Relaxed structures: Fm-3m CsF(100) on R3m BaTiO3(11-20)

4 cells of CsF(100) on 3 of BaTiO3(11-20), with [001] along [1-102]; the film is strained by +0.9% and −4.8% in the plane and +1.2% along its normal. The learned potential PET-MAD placed the film on the substrate, for up to three pairs of terminations. DFT then relaxed up to 6 Å on each side of the interface, with the rest of the substrate held and the rest of the film rigid, and the same atoms of each slab alone.

The interface (21 Ba, 28 Cs, 28 F, 63 O and 21 Ti atoms), relaxed in r2SCAN+rVV10:
161
Lattice="0.0153 5.6645 0 -12.0047 0 0 0 0 53.76" pbc="T T F"
O -10.03 4.232 6.751
O -6.028 4.232 6.751
O -2.026 4.232 6.751
Ba -8.007 5.642 7.784
Ba -4.006 5.642 7.784
Ba -0.004 5.642 7.784
O -8.044 2.667 7.927
O -4.043 2.667 7.927
O -0.041 2.667 7.927
Ti -10 3.031 8.007
Ti -5.999 3.031 8.007
Ti -1.997 3.031 8.007
O -10.047 1.244 9.267
O -6.046 1.244 9.267
O -2.044 1.244 9.267
O -10.034 4.158 9.418
O -6.033 4.158 9.418
O -2.031 4.158 9.418
Ti -9.947 0.079 10.725
Ti -5.945 0.079 10.725
Ti -1.943 0.079 10.725
O -8.064 5.612 10.729
O -4.062 5.612 10.729
O -0.061 5.612 10.729
Ba -7.998 2.823 10.781
Ba -3.997 2.823 10.781
Ba 0.005 2.823 10.781
O -10.043 1.338 12.146
O -6.042 1.338 12.146
O -2.04 1.338 12.146
O -10.036 4.17 12.181
O -6.034 4.17 12.181
O -2.032 4.17 12.181
O -8.064 2.771 13.577
O -4.062 2.771 13.577
O -0.06 2.771 13.577
Ti -9.958 2.886 13.577
Ti -5.956 2.886 13.577
Ti -1.955 2.886 13.577
Ba -7.99 5.661 13.577
Ba -3.989 5.661 13.577
Ba 0.013 5.661 13.577
O -10.043 1.338 15.008
O -6.042 1.338 15.008
O -2.04 1.338 15.008
O -10.036 4.17 14.973
O -6.034 4.17 14.973
O -2.032 4.17 14.973
Ti -9.966 0.054 16.404
Ti -5.964 0.054 16.404
Ti -1.962 0.054 16.404
Ba -7.998 2.829 16.404
Ba -3.997 2.829 16.404
Ba 0.005 2.829 16.404
O -8.056 5.604 16.404
O -4.054 5.604 16.404
O -0.053 5.604 16.404
O -10.043 1.338 17.8
O -6.042 1.338 17.8
O -2.04 1.338 17.8
O -10.036 4.17 17.835
O -6.034 4.17 17.835
O -2.032 4.17 17.835
O -8.064 2.771 19.231
O -4.062 2.771 19.231
O -0.06 2.771 19.231
Ti -9.958 2.886 19.231
Ti -5.956 2.886 19.231
Ti -1.955 2.886 19.231
Ba -7.99 5.661 19.231
Ba -3.989 5.661 19.231
Ba 0.013 5.661 19.231
O -10.039 4.152 20.618
O -6.028 4.167 20.611
O -2.036 4.162 20.611
O -10.04 1.325 20.653
O -2.037 1.349 20.699
O -6.041 1.353 20.692
Ba -8.021 2.816 22.038
Ba -3.994 2.822 22.042
Ti -9.963 0.054 22.052
Ti -5.941 0.083 22.072
Ti -1.968 0.086 22.088
Ba -11.985 2.819 22.054
O -8.051 5.588 22.078
O -4.052 5.613 22.061
O -0.063 5.595 22.086
O -10.046 1.283 23.424
O -5.994 4.17 23.402
O -2.053 4.165 23.411
O -6.027 1.259 23.541
O -10.03 4.153 23.479
O -2.061 1.256 23.552
O -7.993 2.701 24.828
Ti -6.013 3.036 24.796
Ti -1.976 3.046 24.82
O -0.1 2.693 24.876
Ti -9.954 2.939 24.934
Ba -11.915 5.644 24.901
Ba -8.075 5.646 24.867
O -4.057 2.672 24.986
Ba -4.036 0 25.076
O -6.085 4.223 26.102
O -2.014 4.256 26.113
F -9.998 1.362 26.216
O -10.002 4.155 26.182
F -4.204 0.36 27.872
Cs -4.186 3.131 28.248
Cs -7.097 0.026 28.509
Cs -1.423 0.043 28.605
Cs -10.257 2.83 28.659
F -7.35 2.855 29.03
F -1.122 2.852 29.058
F -7.421 0.183 31.622
Cs -4.394 0.271 31.611
F -1.378 0.182 31.667
F -4.361 3.111 31.74
Cs -10.391 0.213 31.811
Cs -7.333 3.025 31.789
Cs -1.409 3.024 31.808
F -10.366 3.053 31.755
F -10.403 0.23 34.747
Cs -7.402 0.23 34.747
F -4.401 0.23 34.747
Cs -1.399 0.23 34.747
Cs -10.395 3.062 34.747
F -7.394 3.062 34.747
Cs -4.393 3.062 34.747
F -1.392 3.062 34.747
Cs -10.403 0.23 37.759
F -7.402 0.23 37.759
Cs -4.401 0.23 37.759
F -1.399 0.23 37.759
F -10.395 3.062 37.759
Cs -7.394 3.062 37.759
F -4.393 3.062 37.759
Cs -1.392 3.062 37.759
F -10.403 0.23 40.77
Cs -7.402 0.23 40.77
F -4.401 0.23 40.77
Cs -1.399 0.23 40.77
Cs -10.395 3.062 40.77
F -7.394 3.062 40.77
Cs -4.393 3.062 40.77
F -1.392 3.062 40.77
Cs -10.397 0.237 43.792
Cs -4.395 0.237 43.792
Cs -7.388 3.069 43.792
Cs -1.386 3.069 43.792
F -7.406 0.24 43.887
F -1.404 0.24 43.887
F -10.4 3.073 43.887
F -4.397 3.073 43.887
F -10.41 0.234 46.725
F -4.407 0.234 46.725
F -7.401 3.066 46.725
F -1.399 3.066 46.725
Cs -7.403 0.233 46.862
Cs -1.401 0.233 46.862
Cs -10.397 3.065 46.862
Cs -4.394 3.065 46.862

The strained slab of Fm-3m CsF(100) alone (28 Cs and 28 F atoms), relaxed in r2SCAN+rVV10:
56
Lattice="0.0153 5.6645 0 -12.0047 0 0 0 0 32" pbc="T T F"
Cs -7.494 0.373 6.883
Cs -1.492 0.363 6.889
Cs -10.494 3.198 6.917
Cs -4.495 3.202 6.897
F -10.496 0.365 7.037
F -4.5 0.372 7.038
F -7.5 3.211 7.04
F -1.503 3.197 7.048
F -7.492 0.363 9.874
F -1.488 0.358 9.886
F -10.505 3.197 9.901
F -4.505 3.196 9.89
Cs -10.488 0.356 9.976
Cs -4.485 0.361 9.975
Cs -7.487 3.193 9.978
Cs -1.493 3.188 9.978
F -10.499 0.369 13.003
Cs -7.498 0.369 13.003
F -4.497 0.369 13.003
Cs -1.496 0.369 13.003
Cs -10.491 3.201 13.003
F -7.49 3.201 13.003
Cs -4.489 3.201 13.003
F -1.488 3.201 13.003
Cs -10.499 0.369 16.014
F -7.498 0.369 16.014
Cs -4.497 0.369 16.014
F -1.496 0.369 16.014
F -10.491 3.201 16.014
Cs -7.49 3.201 16.014
F -4.489 3.201 16.014
Cs -1.488 3.201 16.014
F -10.499 0.369 19.026
Cs -7.498 0.369 19.026
F -4.497 0.369 19.026
Cs -1.496 0.369 19.026
Cs -10.491 3.201 19.026
F -7.49 3.201 19.026
Cs -4.489 3.201 19.026
F -1.488 3.201 19.026
Cs -10.493 0.376 22.048
Cs -4.491 0.376 22.048
Cs -7.484 3.208 22.048
Cs -1.482 3.208 22.048
F -7.502 0.379 22.142
F -1.5 0.379 22.142
F -10.496 3.211 22.142
F -4.493 3.211 22.142
F -10.506 0.373 24.981
F -4.503 0.373 24.981
F -7.497 3.205 24.981
F -1.494 3.205 24.981
Cs -7.499 0.372 25.117
Cs -1.497 0.372 25.117
Cs -10.493 3.204 25.117
Cs -4.49 3.204 25.117
